Relaxed structures from a DFT study of these cases:
- tetrakis(dimethylamido)hafnium adsorbed on a full inhibitor layer of diethyl sulfide (bound by Et2S → C2H5S* + C2H5*; 2.7 per nm²) on bare W(110)
- the reaction Hf(NMe2)4 → C8H23HfN4* + H* (by C-H scission; Hf(NMe2)4 = tetrakis(dimethylamido)hafnium) at a full inhibitor layer of diethyl sulfide (bound by Et2S → C2H5S* + C2H5*; 2.7 per nm²) on bare W(110)
- the reaction [C2H5S]* + Hf(NMe2)4 → NMe2* + [C2H5S]Hf(NMe2)3 (Hf(NMe2)4 = tetrakis(dimethylamido)hafnium) at a full inhibitor layer of diethyl sulfide (bound by Et2S → C2H5S* + C2H5*; 2.7 per nm²) on bare W(110)
- the reaction Hf(NMe2)4 → Hf(NMe2)3* + NMe2* (Hf(NMe2)4 = tetrakis(dimethylamido)hafnium) at a full inhibitor layer of diethyl sulfide (bound by Et2S → C2H5S* + C2H5*; 2.7 per nm²) on bare W(110)
- tetrakis(dimethylamido)hafnium adsorbed on a full inhibitor layer of diethyl sulfide (bound by Et2S → C2H5S* + C2H5*; 2.7 per nm²), less one molecule per cell, on bare W(110)
- the reaction Hf(NMe2)4 → C8H23HfN4* + H* (by C-H scission; Hf(NMe2)4 = tetrakis(dimethylamido)hafnium) at a full inhibitor layer of diethyl sulfide (bound by Et2S → C2H5S* + C2H5*; 2.7 per nm²), less one molecule per cell, on bare W(110)
- the reaction Hf(NMe2)4 → Hf(NMe2)3* + NMe2* (Hf(NMe2)4 = tetrakis(dimethylamido)hafnium) at a full inhibitor layer of diethyl sulfide (bound by Et2S → C2H5S* + C2H5*; 2.7 per nm²), less one molecule per cell, on bare W(110)
- the reaction [C2H5S]* + Hf(NMe2)4 → NMe2* + [C2H5S]Hf(NMe2)3 (Hf(NMe2)4 = tetrakis(dimethylamido)hafnium) at a full inhibitor layer of diethyl sulfide (bound by Et2S → C2H5S* + C2H5*; 2.7 per nm²), less one molecule per cell, on bare W(110)

They can include metastable forms and reference structures, such as a clean host or a free molecule. Learned potentials proposed many of the starting structures, and made any amorphous part.

A slab (C24H64HfN4S4W84), relaxed in r2SCAN+rVV10 with the first 42 atoms held:
181
Lattice="12.9382 0 0 -5.9863 11.47 0 0 0 32.5" pbc="T T F"
W 3.862 0.273 6
W 11.586 0.819 6
W 6.373 1.365 6
W 1.159 1.912 6
W 8.883 2.458 6
W 3.669 3.004 6
W -1.545 3.55 6
W 6.179 4.096 6
W 0.965 4.643 6
W 8.69 5.189 6
W 3.476 5.735 6
W -1.738 6.281 6
W 5.986 6.827 6
W 0.772 7.374 6
W 8.497 7.92 6
W 3.283 8.466 6
W -1.931 9.012 6
W 5.793 9.558 6
W 0.579 10.104 6
W -4.635 10.651 6
W 3.09 11.197 6
W 0 0 8.235
W 7.724 0.546 8.235
W 2.51 1.092 8.235
W 10.235 1.639 8.235
W 5.021 2.185 8.235
W -0.193 2.731 8.235
W 7.531 3.277 8.235
W 2.317 3.823 8.235
W 10.042 4.37 8.235
W 4.828 4.916 8.235
W -0.386 5.462 8.235
W 7.338 6.008 8.235
W 2.124 6.554 8.235
W -3.09 7.101 8.235
W 4.635 7.647 8.235
W -0.579 8.193 8.235
W 7.145 8.739 8.235
W 1.931 9.285 8.235
W -3.283 9.832 8.235
W 4.441 10.378 8.235
W -0.772 10.924 8.235
W 3.87 0.275 10.476
W 11.582 0.819 10.469
W 6.366 1.356 10.476
W 1.154 1.899 10.472
W 8.878 2.458 10.473
W 3.653 3.012 10.452
W -1.555 3.546 10.463
W 6.187 4.086 10.46
W 0.973 4.642 10.472
W 8.693 5.184 10.482
W 3.473 5.735 10.477
W -1.739 6.282 10.468
W 5.993 6.825 10.486
W 0.762 7.372 10.46
W 8.493 7.925 10.478
W 3.273 8.453 10.496
W -1.939 9.029 10.462
W 5.802 9.564 10.473
W 0.592 10.107 10.472
W -4.632 10.64 10.452
W 3.092 11.187 10.462
W 7.67 0.53 12.618
W 2.452 1.115 12.626
W 4.983 2.203 12.635
W -0.171 2.724 12.631
W 4.793 4.894 12.633
W -3.007 7.093 12.637
W 4.647 7.701 12.645
W -0.535 8.194 12.576
W 4.421 10.318 12.646
W 10.279 1.645 12.662
W 7.546 3.319 12.676
W 2.27 3.781 12.69
W 10.01 4.296 12.673
W -0.388 5.412 12.662
W 7.319 5.999 12.665
W 2.071 6.513 12.73
W 7.193 8.679 12.723
W 1.912 9.316 12.715
W -3.249 9.817 12.664
W -0.862 10.922 12.747
W 6.947 11.389 12.651
S 6.621 1.827 14.397
C 1.505 2.534 14.428
S 3.844 6.219 14.403
C 0.99 8.082 14.424
S 11.328 0.209 14.452
S -2.069 5.739 14.452
H 1.849 1.458 14.6
H 0.388 2.42 14.624
H 7.205 6.315 14.688
C 7.111 7.457 14.663
H -0.108 8.024 14.654
H -2.945 9.884 14.667
H 2.28 9.931 14.679
C -1.874 10.289 14.69
H 1.317 7.078 14.778
H 6.102 7.575 15.072
H -1.37 9.414 15.112
C 1.638 9.18 15.255
H 3.775 0.873 15.411
H -3.799 7.809 15.409
C 2.022 3.316 15.649
H 3.109 3.41 15.601
H 1.585 4.317 15.668
C 8.104 7.962 15.718
H 0.884 9.803 15.738
H 10.854 3.001 15.758
C -1.909 11.365 15.789
H 9.234 4.862 15.947
H 7.973 9.037 15.882
H 8.988 1.537 16.032
H 2.336 8.775 15.991
H 5.532 9.866 15.991
C -2.639 5.054 16.097
C 5.2 10.896 16.145
H 5.075 0.012 16.22
C 6.972 2.26 16.194
H 7.195 3.328 16.19
C 3.931 6.403 16.271
H -0.791 3.988 16.439
H 4.139 10.9 16.403
C -1.869 3.807 16.462
H 5.971 5.752 16.539
H 4.157 7.456 16.457
H 1.763 2.806 16.585
H 4.79 4.442 16.553
H 2.921 6.181 16.624
H -1.248 7.7 16.615
H -2.587 11.086 16.607
H 7.851 0.357 16.696
C 8.122 1.416 16.689
H 6.041 2.083 16.735
H 7.958 7.463 16.687
H 0.144 0.203 16.81
H -2.512 5.857 16.828
C 4.967 5.473 16.862
C 12.04 0.18 17.141
H 11.696 1.21 17.251
H -2.294 8.873 17.419
H 10.803 3.485 17.474
C -1.433 8.219 17.57
H 8.41 1.702 17.704
H -0.358 5.821 17.838
H -0.553 8.855 17.765
H 4.93 5.518 17.954
H 8.112 5.555 18.138
H 6.441 8.551 18.083
H 6.02 11.17 18.123
H -4.466 10.139 18.171
H 8.688 3.909 18.422
N -1.671 7.278 18.64
C -0.567 6.351 18.781
C 8.207 4.773 18.904
H 0.362 6.867 19.074
C 6.723 8.244 19.103
H 7.184 4.468 19.179
H 6.426 7.201 19.23
C -4.355 9.769 19.201
N 8.136 8.397 19.34
H -0.782 5.595 19.543
H -3.291 9.86 19.463
H 6.126 8.853 19.801
Hf -3.289 7.16 19.888
H -4.907 10.452 19.864
N 8.954 5.254 20.048
H 9.628 3.356 20.697
C 9.092 4.244 21.071
H 8.113 3.897 21.434
H -0.564 7.477 21.428
N -2.629 7.671 21.742
H 9.647 4.641 21.922
C -1.265 7.78 22.208
H 8.334 8 22.387
H -1.016 8.812 22.499
C -3.578 8.084 22.757
H -1.087 7.146 23.089
H -3.419 9.128 23.066
H -3.499 7.461 23.66

A slab (C24H64HfN4S4W84), relaxed in r2SCAN+rVV10 with the first 42 atoms held:
181
Lattice="12.9382 0 0 -5.9863 11.47 0 0 0 32.5" pbc="T T F"
W 3.862 0.273 6
W 11.586 0.819 6
W 6.373 1.365 6
W 1.159 1.912 6
W 8.883 2.458 6
W 3.669 3.004 6
W -1.545 3.55 6
W 6.179 4.096 6
W 0.965 4.643 6
W 8.69 5.189 6
W 3.476 5.735 6
W -1.738 6.281 6
W 5.986 6.827 6
W 0.772 7.374 6
W 8.497 7.92 6
W 3.283 8.466 6
W -1.931 9.012 6
W 5.793 9.558 6
W 0.579 10.104 6
W -4.635 10.651 6
W 3.09 11.197 6
W 0 0 8.235
W 7.724 0.546 8.235
W 2.51 1.092 8.235
W 10.235 1.639 8.235
W 5.021 2.185 8.235
W -0.193 2.731 8.235
W 7.531 3.277 8.235
W 2.317 3.823 8.235
W 10.042 4.37 8.235
W 4.828 4.916 8.235
W -0.386 5.462 8.235
W 7.338 6.008 8.235
W 2.124 6.554 8.235
W -3.09 7.101 8.235
W 4.635 7.647 8.235
W -0.579 8.193 8.235
W 7.145 8.739 8.235
W 1.931 9.285 8.235
W -3.283 9.832 8.235
W 4.441 10.378 8.235
W -0.772 10.924 8.235
W 3.87 0.275 10.476
W 11.582 0.819 10.47
W 6.366 1.357 10.477
W 1.154 1.899 10.472
W 8.878 2.458 10.473
W 3.653 3.011 10.452
W -1.555 3.547 10.464
W 6.187 4.086 10.46
W 0.973 4.642 10.472
W 8.693 5.184 10.482
W 3.473 5.735 10.478
W -1.74 6.283 10.468
W 5.993 6.825 10.485
W 0.762 7.372 10.46
W 8.493 7.925 10.478
W 3.273 8.453 10.496
W -1.939 9.029 10.462
W 5.802 9.564 10.473
W 0.592 10.107 10.472
W -4.633 10.64 10.453
W 3.093 11.187 10.461
W 7.67 0.53 12.618
W 2.451 1.114 12.627
W 4.983 2.203 12.635
W -0.17 2.725 12.633
W 4.793 4.894 12.633
W -3.009 7.093 12.637
W 4.648 7.702 12.645
W -0.535 8.194 12.576
W 4.421 10.319 12.644
W 10.279 1.646 12.662
W 7.547 3.32 12.678
W 2.271 3.781 12.69
W 10.01 4.297 12.673
W -0.388 5.412 12.663
W 7.32 6 12.665
W 2.071 6.514 12.73
W 7.192 8.679 12.723
W 1.912 9.316 12.716
W -3.25 9.817 12.663
W -0.863 10.921 12.747
W 6.947 11.389 12.652
S 6.621 1.829 14.398
C 1.508 2.534 14.429
S 3.844 6.22 14.402
C 0.99 8.084 14.425
S 11.325 0.21 14.452
S -2.068 5.742 14.452
H 1.851 1.457 14.601
H 0.391 2.42 14.626
H 7.209 6.314 14.692
C 7.11 7.456 14.664
H -0.108 8.028 14.657
H -2.946 9.882 14.665
H 2.282 9.935 14.674
C -1.875 10.288 14.69
H 1.317 7.081 14.781
H 6.1 7.572 15.073
H -1.372 9.413 15.115
C 1.639 9.185 15.251
H 3.789 0.877 15.405
H -3.801 7.809 15.412
C 2.027 3.315 15.649
H 3.114 3.403 15.602
H 1.596 4.32 15.665
C 8.102 7.969 15.716
H 0.887 9.81 15.736
H 10.883 3.003 15.753
C -1.911 11.365 15.788
H 9.239 4.843 15.938
H 7.974 9.047 15.867
H 8.993 1.563 16.049
H 2.338 8.782 15.987
H 5.52 9.862 15.984
C 10.301 5.048 16.093
C 5.175 10.887 16.138
H 5.069 0.001 16.232
C 6.966 2.262 16.196
H 7.179 3.332 16.197
C 3.928 6.415 16.27
H -0.779 4.005 16.446
H 4.11 10.879 16.376
C -1.855 3.81 16.46
H 5.963 5.747 16.538
H 4.159 7.467 16.451
H 1.763 2.81 16.586
H 4.77 4.449 16.574
H 2.916 6.2 16.622
H -1.272 7.703 16.64
H -2.602 11.097 16.598
H 7.861 0.364 16.687
C 8.12 1.426 16.694
H 6.034 2.075 16.734
H 7.951 7.482 16.691
H 0.096 0.212 16.843
H -2.525 5.851 16.825
C 4.957 5.483 16.868
C 11.987 0.172 17.156
H 11.628 1.196 17.27
H -2.333 8.873 17.429
H 10.813 3.482 17.469
C -1.472 8.221 17.593
H 8.393 1.704 17.716
H -0.597 8.859 17.8
H -0.396 5.827 17.877
H 4.927 5.542 17.96
H 8.124 5.563 18.097
H 6.398 8.537 18.06
H 5.956 11.152 18.132
H -4.511 10.132 18.155
H 8.696 3.92 18.406
N -1.724 7.28 18.66
C -0.621 6.355 18.817
C 8.189 4.782 18.866
H 7.158 4.472 19.097
H 0.302 6.869 19.129
C 6.668 8.246 19.088
H 6.372 7.204 19.228
C -4.412 9.774 19.19
N 8.078 8.403 19.34
H -3.351 9.87 19.464
H -0.849 5.595 19.573
H 6.063 8.864 19.77
H -4.973 10.464 19.839
Hf -3.35 7.169 19.901
N 8.884 5.265 20.042
H 9.522 3.37 20.733
C 8.969 4.26 21.074
H 7.971 3.915 21.387
H -0.667 7.352 21.503
N -2.725 7.67 21.769
H 9.479 4.661 21.951
C -1.368 7.694 22.267
H 8.251 8.133 22.367
H -1.063 8.709 22.567
C -3.668 8.143 22.763
H -1.249 7.048 23.15
H -3.444 9.173 23.082
H -3.654 7.513 23.665

A slab (C24H64HfN4S4W84), relaxed in r2SCAN+rVV10 with the first 42 atoms held:
181
Lattice="12.9382 0 0 -5.9863 11.47 0 0 0 32.5" pbc="T T F"
W 3.862 0.273 6
W 11.586 0.819 6
W 6.373 1.365 6
W 1.159 1.912 6
W 8.883 2.458 6
W 3.669 3.004 6
W -1.545 3.55 6
W 6.179 4.096 6
W 0.965 4.643 6
W 8.69 5.189 6
W 3.476 5.735 6
W -1.738 6.281 6
W 5.986 6.827 6
W 0.772 7.374 6
W 8.497 7.92 6
W 3.283 8.466 6
W -1.931 9.012 6
W 5.793 9.558 6
W 0.579 10.104 6
W -4.635 10.651 6
W 3.09 11.197 6
W 0 0 8.235
W 7.724 0.546 8.235
W 2.51 1.092 8.235
W 10.235 1.639 8.235
W 5.021 2.185 8.235
W -0.193 2.731 8.235
W 7.531 3.277 8.235
W 2.317 3.823 8.235
W 10.042 4.37 8.235
W 4.828 4.916 8.235
W -0.386 5.462 8.235
W 7.338 6.008 8.235
W 2.124 6.554 8.235
W -3.09 7.101 8.235
W 4.635 7.647 8.235
W -0.579 8.193 8.235
W 7.145 8.739 8.235
W 1.931 9.285 8.235
W -3.283 9.832 8.235
W 4.441 10.378 8.235
W -0.772 10.924 8.235
W 3.645 3.016 10.428
W 3.868 0.27 10.465
W 11.582 0.813 10.471
W 6.366 1.356 10.458
W 1.144 1.905 10.466
W 8.884 2.458 10.494
W -1.555 3.527 10.489
W 6.181 4.086 10.453
W 0.977 4.647 10.457
W 8.696 5.171 10.486
W 3.472 5.743 10.465
W -1.74 6.278 10.46
W 6.007 6.832 10.489
W 0.76 7.378 10.457
W 8.5 7.917 10.463
W 3.275 8.458 10.491
W -1.94 9.031 10.463
W 5.801 9.558 10.483
W 0.59 10.109 10.475
W -4.643 10.628 10.48
W 3.105 11.202 10.468
W 7.694 0.528 12.583
W 2.465 1.105 12.614
W 4.975 2.205 12.59
W -0.208 2.665 12.649
W 2.28 3.794 12.649
W 4.785 4.879 12.622
W -0.401 5.428 12.623
W -2.997 7.112 12.607
W 4.615 7.638 12.633
W -0.527 8.219 12.58
W 4.443 10.307 12.64
W -5.969 11.466 12.645
W 7.506 3.276 12.685
W 10.006 4.303 12.736
W 7.315 6.002 12.655
W 2.083 6.526 12.736
W 1.92 9.3 12.704
W -3.237 9.834 12.672
W 10.255 1.67 12.85
W 7.178 8.654 12.817
W -0.852 10.935 12.777
H 8.32 4.559 13.794
S 6.498 1.715 14.365
C 1.683 2.552 14.403
S -1.991 5.792 14.416
S 3.804 6.184 14.443
C 0.989 8.087 14.411
H 2.062 1.473 14.545
S 6.102 10.167 14.452
H 0.595 2.387 14.609
H 7.115 6.133 14.661
C 7.131 7.273 14.686
H -0.103 8.003 14.65
H -2.966 9.843 14.673
H 2.325 9.893 14.695
C -1.873 10.199 14.702
H 1.333 7.089 14.766
H 10.267 0.389 15.124
C 9.915 1.438 15.113
H 6.132 7.443 15.098
H -1.409 9.282 15.086
H 8.835 1.36 15.245
C 1.595 9.207 15.241
H -0.975 3.29 15.387
H -3.764 7.533 15.376
H 3.754 0.72 15.563
C 2.245 3.273 15.64
H 3.337 3.294 15.593
H 0.819 9.875 15.611
H 1.891 4.306 15.679
H 1.203 0.012 15.849
C 8.158 7.638 15.751
H 6.707 4.255 15.854
C -1.852 11.21 15.856
H -0.453 1.707 16.001
H 8.045 8.677 16.045
H 2.198 8.829 16.067
C 6.473 2.147 16.189
C -1.123 2.551 16.192
H 8.222 3.414 16.197
C 3.796 6.748 16.248
H 4.089 7.8 16.225
H -0.827 11.349 16.205
N 10.433 2.151 16.278
H 0.162 5.302 16.337
C -1.968 5.651 16.281
C 6.281 10.496 16.299
H 5.414 2.168 16.447
C 7.159 3.462 16.454
H -2.342 4.65 16.494
H 2.749 6.67 16.549
H 5.484 11.211 16.504
H 1.941 2.771 16.567
H -2.691 6.383 16.631
H 6.96 1.32 16.707
H -0.307 6.958 16.746
H 8.044 7.022 16.656
H -2.434 10.854 16.714
C -5.3 11.042 16.707
C -0.59 5.907 16.847
H 5.744 6.024 16.832
H 6.034 9.549 16.785
H -0.782 3.028 17.126
H 4.441 4.852 17.06
C 4.7 5.911 17.121
H -4.65 10.27 17.118
H 3.218 10.839 17.27
H 0.56 0.347 17.465
H 7.058 3.722 17.512
H 1.47 10.755 17.499
H 8.842 5.154 17.855
H -0.572 5.654 17.912
C 2.422 10.931 18.02
H 4.602 6.227 18.163
Hf 9.977 2.015 18.273
N 8.428 0.764 18.647
H 2.545 10.114 18.75
C 9.056 5.076 18.918
H 6.346 0.854 18.999
H 9.784 5.862 19.178
N 11.58 1.182 19.255
N 9.532 3.756 19.254
H 0.72 1.619 19.37
H -0.354 3.029 19.382
H 4.849 10.693 19.409
C 7.303 0.947 19.537
H 8.127 5.311 19.463
H 6.615 10.808 19.466
C -0.255 1.993 19.723
C 5.679 11.304 19.771
H 7.336 1.937 19.995
H 7.295 0.196 20.341
C 9.689 3.625 20.696
H -0.208 2.019 20.824
H 5.652 11.283 20.873
H 10.021 2.617 20.966
H 10.432 4.333 21.093
H 8.741 3.815 21.222

A slab (C24H64HfN4S4W84), relaxed in r2SCAN+rVV10 with the first 42 atoms held:
181
Lattice="12.9382 0 0 -5.9863 11.47 0 0 0 32.5" pbc="T T F"
W 3.862 0.273 6
W 11.586 0.819 6
W 6.373 1.365 6
W 1.159 1.912 6
W 8.883 2.458 6
W 3.669 3.004 6
W -1.545 3.55 6
W 6.179 4.096 6
W 0.965 4.643 6
W 8.69 5.189 6
W 3.476 5.735 6
W -1.738 6.281 6
W 5.986 6.827 6
W 0.772 7.374 6
W 8.497 7.92 6
W 3.283 8.466 6
W -1.931 9.012 6
W 5.793 9.558 6
W 0.579 10.104 6
W -4.635 10.651 6
W 3.09 11.197 6
W 0 0 8.235
W 7.724 0.546 8.235
W 2.51 1.092 8.235
W 10.235 1.639 8.235
W 5.021 2.185 8.235
W -0.193 2.731 8.235
W 7.531 3.277 8.235
W 2.317 3.823 8.235
W 10.042 4.37 8.235
W 4.828 4.916 8.235
W -0.386 5.462 8.235
W 7.338 6.008 8.235
W 2.124 6.554 8.235
W -3.09 7.101 8.235
W 4.635 7.647 8.235
W -0.579 8.193 8.235
W 7.145 8.739 8.235
W 1.931 9.285 8.235
W -3.283 9.832 8.235
W 4.441 10.378 8.235
W -0.772 10.924 8.235
W 3.652 3.014 10.441
W 0.983 4.653 10.449
W 3.865 0.267 10.47
W 11.58 0.806 10.458
W 6.365 1.353 10.456
W 1.16 1.92 10.473
W 8.891 2.462 10.492
W -1.547 3.545 10.491
W 6.187 4.09 10.451
W 8.709 5.18 10.487
W 3.467 5.734 10.47
W -1.748 6.271 10.463
W 6.007 6.838 10.485
W 0.758 7.375 10.458
W 8.493 7.92 10.466
W 3.274 8.457 10.495
W -1.947 9.026 10.466
W 5.798 9.559 10.487
W 0.587 10.105 10.476
W -4.647 10.635 10.487
W 3.092 11.187 10.453
W 0.027 0.033 12.632
W 7.69 0.524 12.603
W 2.476 1.123 12.647
W 5.009 2.173 12.585
W -0.225 2.715 12.586
W 4.805 4.882 12.6
W -0.397 5.416 12.629
W 7.325 6.02 12.649
W -3 7.092 12.612
W 4.612 7.634 12.63
W -0.534 8.199 12.576
W 10.214 1.653 12.683
W 7.494 3.293 12.65
W 2.309 3.774 12.73
W 2.089 6.514 12.737
W 1.92 9.299 12.702
W -3.248 9.835 12.671
W 4.444 10.329 12.654
W 7.168 8.672 12.831
W -0.852 10.911 12.751
W 10.039 4.245 12.892
H 8.254 4.624 13.771
S 6.563 1.773 14.389
S -1.921 5.899 14.447
C 1.004 8.094 14.406
S 6.105 10.231 14.448
S 3.797 6.161 14.455
H 2.452 1.436 14.623
H 9.711 1.467 14.558
C 2.229 2.563 14.636
H 6.93 6.132 14.612
H -0.081 7.991 14.647
C 7.079 7.261 14.678
H -2.949 9.89 14.676
H 2.311 9.913 14.691
C -1.831 10.146 14.687
C 9.885 2.604 14.826
H 1.369 7.104 14.764
H 1.221 2.548 15.023
H -1.434 9.19 15.049
H -0.534 1.765 15.073
H 8.875 2.839 15.149
H -0.496 3.553 15.147
H 6.083 7.502 15.06
C 1.574 9.234 15.233
H -3.9 7.904 15.429
H 4.152 3.204 15.462
H 3.965 0.671 15.584
H 0.78 9.898 15.566
C -0.8 2.643 15.693
C 3.109 3.108 15.763
H 5.954 4.259 15.807
C 8.1 7.484 15.799
C -1.697 11.137 15.851
H 1.17 0.426 16.016
N 10.728 2.654 15.985
H 4.054 7.99 16.026
H 2.753 4.101 16.051
H 7.685 4.135 16.054
H 2.158 8.886 16.085
C 6.629 2.252 16.199
H 0.324 5.346 16.219
C 3.775 6.947 16.192
H -4.471 10.182 16.198
C 6.371 10.664 16.241
H -0.651 11.21 16.156
C -1.775 5.884 16.314
H 8.344 6.54 16.298
H 11.696 0.044 16.424
C 6.72 3.744 16.387
H 2.724 6.892 16.483
C -5.124 10.987 16.534
H 7.484 1.728 16.625
H 5.71 1.848 16.625
H -0.188 2.585 16.603
H -2.234 4.941 16.606
H 7.702 8.156 16.563
H 3.057 2.471 16.658
H -2.389 6.714 16.658
H -2.265 10.812 16.731
H 3.501 11.295 16.68
C -0.345 5.983 16.805
H 0.031 7.006 16.751
H 6.003 9.806 16.813
H 5.711 6.311 16.921
C 4.66 6.266 17.206
H 1.815 11.132 17.167
H 4.384 5.22 17.339
H 6.588 3.998 17.443
H -4.974 11.128 17.607
C 2.835 11.267 17.551
H 8.747 4.968 17.805
H -0.297 5.664 17.852
Hf 10.436 2.315 18.019
H 3.081 10.367 18.139
H 4.552 6.769 18.173
N 8.924 1.008 18.342
H 1.185 1.715 18.724
H 0.246 3.214 18.669
C 9.119 5.055 18.825
H 6.895 1.01 18.932
H 9.639 6.023 18.906
N 12.025 1.479 18.983
C 0.313 2.232 19.153
N 9.987 3.948 19.161
C 7.905 1.056 19.369
H 8.247 5.098 19.496
H 6.893 11.066 19.46
H 5.128 11.163 19.591
C 12.04 0.249 19.745
H 7.987 1.98 19.944
H 7.994 0.208 20.065
H 0.528 2.416 20.217
C 10.489 4.094 20.516
H -1.866 5.021 20.631
H 12.143 0.444 20.825
H 11.129 3.254 20.788
H 9.665 4.142 21.244

A slab (C16H40S4W84), relaxed in r2SCAN+rVV10 with the first 42 atoms held:
144
Lattice="12.9382 0 0 -5.9863 11.47 0 0 0 25" pbc="T T F"
W 3.862 0.273 6
W 11.586 0.819 6
W 6.373 1.365 6
W 1.159 1.912 6
W 8.883 2.458 6
W 3.669 3.004 6
W -1.545 3.55 6
W 6.179 4.096 6
W 0.965 4.643 6
W 8.69 5.189 6
W 3.476 5.735 6
W -1.738 6.281 6
W 5.986 6.827 6
W 0.772 7.374 6
W 8.497 7.92 6
W 3.283 8.466 6
W -1.931 9.012 6
W 5.793 9.558 6
W 0.579 10.104 6
W -4.635 10.651 6
W 3.09 11.197 6
W 0 0 8.235
W 7.724 0.546 8.235
W 2.51 1.092 8.235
W 10.235 1.639 8.235
W 5.021 2.185 8.235
W -0.193 2.731 8.235
W 7.531 3.277 8.235
W 2.317 3.823 8.235
W 10.042 4.37 8.235
W 4.828 4.916 8.235
W -0.386 5.462 8.235
W 7.338 6.008 8.235
W 2.124 6.554 8.235
W -3.09 7.101 8.235
W 4.635 7.647 8.235
W -0.579 8.193 8.235
W 7.145 8.739 8.235
W 1.931 9.285 8.235
W -3.283 9.832 8.235
W 4.441 10.378 8.235
W -0.772 10.924 8.235
W 3.082 11.176 10.436
W 3.866 0.272 10.475
W 11.575 0.818 10.469
W 6.363 1.356 10.473
W 1.155 1.907 10.472
W 8.884 2.454 10.478
W 3.658 3.009 10.458
W -1.544 3.55 10.464
W 6.186 4.088 10.46
W 0.982 4.642 10.463
W 8.693 5.179 10.478
W 3.476 5.738 10.472
W -1.739 6.279 10.464
W 6.005 6.837 10.493
W 0.76 7.374 10.455
W 8.499 7.917 10.473
W 3.273 8.457 10.492
W -1.946 9.029 10.466
W 5.797 9.559 10.48
W 0.586 10.106 10.473
W -4.648 10.632 10.483
W 7.699 0.523 12.611
W 2.459 1.113 12.637
W 10.262 1.654 12.607
W 4.995 2.191 12.637
W 4.808 4.889 12.626
W -0.384 5.429 12.636
W -3.007 7.094 12.621
W 4.609 7.649 12.636
W -0.538 8.199 12.58
W 4.419 10.33 12.639
W 6.95 11.456 12.649
W -0.199 2.68 12.658
W 7.552 3.299 12.675
W 2.274 3.792 12.673
W 10.002 4.3 12.697
W 7.327 5.98 12.659
W 2.08 6.516 12.73
W 1.903 9.303 12.704
W -3.247 9.829 12.672
W 7.168 8.655 12.823
W -0.856 10.925 12.751
S 6.683 1.763 14.405
C 1.565 2.575 14.426
S -1.996 5.705 14.422
S 3.795 6.193 14.449
C 0.964 8.121 14.442
S 6.019 10.176 14.444
H 1.91 1.499 14.597
H 0.444 2.449 14.624
H 7.263 6.125 14.68
C 7.197 7.267 14.702
H -0.128 8.024 14.678
H -2.961 9.875 14.671
H 2.291 9.933 14.689
C -1.874 10.247 14.692
H 1.33 7.135 14.799
H 6.192 7.392 15.116
H -1.399 9.349 15.105
C 1.564 9.262 15.254
H 3.692 0.784 15.493
H -3.705 7.497 15.469
H 3.178 3.402 15.624
H 0.791 9.941 15.611
C 2.088 3.343 15.654
H 1.685 4.359 15.666
H 8.025 4.059 15.783
C 8.205 7.688 15.776
C -1.877 11.298 15.813
H 8.135 8.759 15.977
H 5.133 0.024 16.139
H 2.17 8.905 16.088
H 0.086 0.983 16.212
H 8.203 1.62 16.227
C 7.226 2.105 16.164
H 6.319 4.048 16.214
H -1.734 4.143 16.206
C -2.037 5.193 16.214
C 3.793 6.84 16.226
H 4.115 7.88 16.156
C 6.07 10.539 16.275
H -4.78 11.093 16.27
C 7.283 3.588 16.433
H 9.859 5.268 16.527
H 2.743 6.805 16.525
H 5.089 10.971 16.483
H 1.794 2.846 16.587
C -5.735 11.466 16.645
H -0.096 6.023 16.662
H 8.023 7.159 16.724
H -2.433 10.945 16.69
H 6.515 1.587 16.81
H 5.708 6.056 16.835
H 6.142 9.565 16.764
C -1.121 6.072 17.037
H -1.446 7.115 17.005
C 4.664 6.017 17.143
H 4.347 4.973 17.156
H 7.539 3.787 17.479
H 0.324 0.099 17.731
H -1.118 5.75 18.082
H 4.597 6.404 18.164
